Relaxed surfaces of FeAl7Nb8O32 (Pm)

Miller indices refer to the conventional cell with roughly a = 12.2 Å, b = 7.5 Å, c = 6.5 Å, beta = 107.7°. A slab's termination, or an adsorbate's site, needn't be the most stable one. Unless it was free, the lattice is the bulk crystal's, which may come from another functional.

A (001) slab (28 Al, 4 Fe, 32 Nb and 128 O atoms), relaxed in r2SCAN with the first 80 atoms held:
192
Lattice="14.3355 0 0 6.3744 12.8403 0 0 0 25.5047" pbc="T T F"
Nb 9.131 1.217 11.274
Nb 15.307 2.827 11.269
Nb 13.319 6.034 11.269
Nb 5.151 7.637 11.274
Nb 11.327 9.247 11.269
Nb 9.338 12.454 11.269
Nb 7.165 4.443 11.356
Nb 17.52 10.863 11.356
O 1.529 0.948 11.491
O 7.698 2.549 11.504
O 13.862 4.15 11.464
O 5.706 5.761 11.504
O 11.884 7.368 11.491
O 18.053 8.97 11.504
O 9.881 10.571 11.464
O 16.061 12.182 11.504
Al 6.033 1.521 11.632
Al 12.208 3.125 11.644
Al 4.045 4.728 11.632
Al 16.388 7.941 11.632
Al 8.227 9.545 11.644
Al 14.4 11.148 11.632
Al 10.238 6.347 11.658
Al 20.593 12.768 11.658
O 5.353 3.319 11.799
O 15.708 9.739 11.799
O 7.342 0.108 11.852
O 4.463 0.554 11.876
O 13.514 1.712 11.869
O 10.64 2.153 11.888
O 2.481 3.751 11.876
O 11.523 4.922 11.869
O 8.687 5.386 11.917
O 3.361 6.528 11.852
O 14.818 6.974 11.876
O 9.533 8.133 11.869
O 6.659 8.573 11.888
O 12.836 10.171 11.876
O 7.543 11.343 11.869
O 19.042 11.806 11.917
O 8.993 1.131 13.607
O 6.121 1.524 13.597
O 15.148 2.759 13.588
O 12.305 3.185 13.613
O 7.085 4.393 13.599
O 4.087 4.805 13.597
O 13.187 5.921 13.588
O 10.336 6.409 13.634
O 5.012 7.552 13.607
O 16.476 7.945 13.597
O 11.167 9.179 13.588
O 8.325 9.605 13.613
O 17.44 10.813 13.599
O 14.442 11.225 13.597
O 9.207 12.341 13.588
O 20.691 12.829 13.634
Al 7.421 0.157 13.831
Al 13.601 1.789 13.836
Al 11.631 4.967 13.836
Al 3.44 6.577 13.831
Al 9.621 8.209 13.836
Al 7.65 11.387 13.836
Fe 5.468 3.39 13.898
Fe 15.823 9.811 13.898
O 11.961 0.76 14.015
O 3.707 2.298 14.026
O 9.98 3.955 14.015
O 16.108 5.543 13.992
O 7.98 7.181 14.015
O 14.062 8.719 14.026
O 6 10.375 14.015
O 12.128 11.963 13.992
Nb 4.321 0.447 14.207
Nb 10.502 2.068 14.21
Nb 2.321 3.671 14.207
Nb 8.582 5.321 14.237
Nb 14.676 6.867 14.207
Nb 6.522 8.488 14.21
Nb 12.676 10.092 14.207
Nb 18.937 11.741 14.237
O 4.531 0.565 7.338
O 2.521 3.808 7.338
O 8.825 5.472 7.285
O 14.886 6.985 7.338
O 12.876 10.228 7.338
O 19.18 11.892 7.285
O 10.706 2.194 7.367
O 7.793 2.551 7.43
O 5.75 5.846 7.43
O 6.725 8.614 7.367
O 18.148 8.971 7.43
O 16.105 12.266 7.43
O 1.64 1.017 7.457
O 13.977 4.222 7.456
O 11.995 7.437 7.457
O 9.996 10.642 7.456
O 7.427 0.161 7.617
O 13.66 1.817 7.616
O 5.399 3.347 7.593
O 11.682 5.007 7.616
O 3.446 6.581 7.617
O 9.679 8.237 7.616
O 15.754 9.767 7.593
O 7.702 11.427 7.616
Al 9.144 1.226 7.701
Al 15.326 2.868 7.698
Fe 7.233 4.484 7.67
Al 13.364 6.032 7.698
Al 5.164 7.646 7.701
Al 11.345 9.288 7.698
Fe 17.588 10.905 7.67
Al 9.384 12.452 7.698
Nb 6 1.5 7.985
Nb 12.194 3.117 7.992
Nb 4.011 4.707 7.985
Nb 10.277 6.372 8.009
Nb 16.355 7.92 7.985
Nb 8.214 9.537 7.992
Nb 14.366 11.127 7.985
Nb 20.632 12.792 8.009
O 9.241 1.285 9.497
O 15.43 2.895 9.494
O 13.434 6.113 9.494
O 5.26 7.705 9.497
O 11.449 9.315 9.494
O 9.454 12.533 9.494
O 7.318 4.537 9.569
O 17.673 10.957 9.569
O 5.918 1.439 9.779
O 12.09 3.052 9.783
O 3.92 4.661 9.779
O 10.126 6.278 9.799
O 16.273 7.859 9.779
O 8.11 9.472 9.783
O 14.275 11.081 9.779
O 20.481 12.698 9.799
O 7.527 0.223 15.705
O 13.728 1.844 15.704
O 11.736 5.056 15.704
O 3.547 6.643 15.705
O 9.748 8.264 15.704
O 7.756 11.477 15.704
O 5.598 3.471 15.824
O 15.953 9.891 15.824
O 4.23 0.39 15.991
O 10.392 1.999 15.988
O 2.231 3.615 15.991
O 8.412 5.215 16.013
O 14.585 6.811 15.991
O 6.411 8.419 15.988
O 12.586 10.035 15.991
O 18.766 11.635 16.013
Nb 7.441 0.169 17.501
Nb 13.622 1.78 17.496
Nb 11.632 4.99 17.496
Nb 3.46 6.589 17.501
Nb 9.642 8.2 17.496
Nb 7.652 11.41 17.496
Nb 5.469 3.391 17.608
Nb 15.824 9.811 17.608
Al 4.309 0.448 17.787
Al 10.484 2.056 17.784
Al 2.318 3.66 17.787
Al 8.501 5.271 17.809
Al 14.664 6.869 17.787
Al 6.504 8.476 17.784
Al 12.673 10.08 17.787
Al 18.856 11.691 17.809
O 6.003 1.493 17.926
O 12.179 3.107 17.869
O 4.006 4.713 17.926
O 10.183 6.314 17.888
O 16.358 7.913 17.926
O 8.199 9.527 17.869
O 14.361 11.133 17.926
O 20.538 12.734 17.888
O 11.85 0.688 18.038
O 9.866 3.888 18.038
O 16.025 5.492 18.028
O 7.87 7.109 18.038
O 5.886 10.308 18.038
O 12.045 11.912 18.028
O 8.932 1.094 18.121
O 3.684 2.284 18.058
O 15.108 2.7 18.134
O 13.116 5.911 18.134
O 4.951 7.514 18.121
O 14.039 8.704 18.058
O 11.127 9.12 18.134
O 9.136 12.331 18.134
O 6.964 4.318 18.22
O 17.319 10.738 18.22
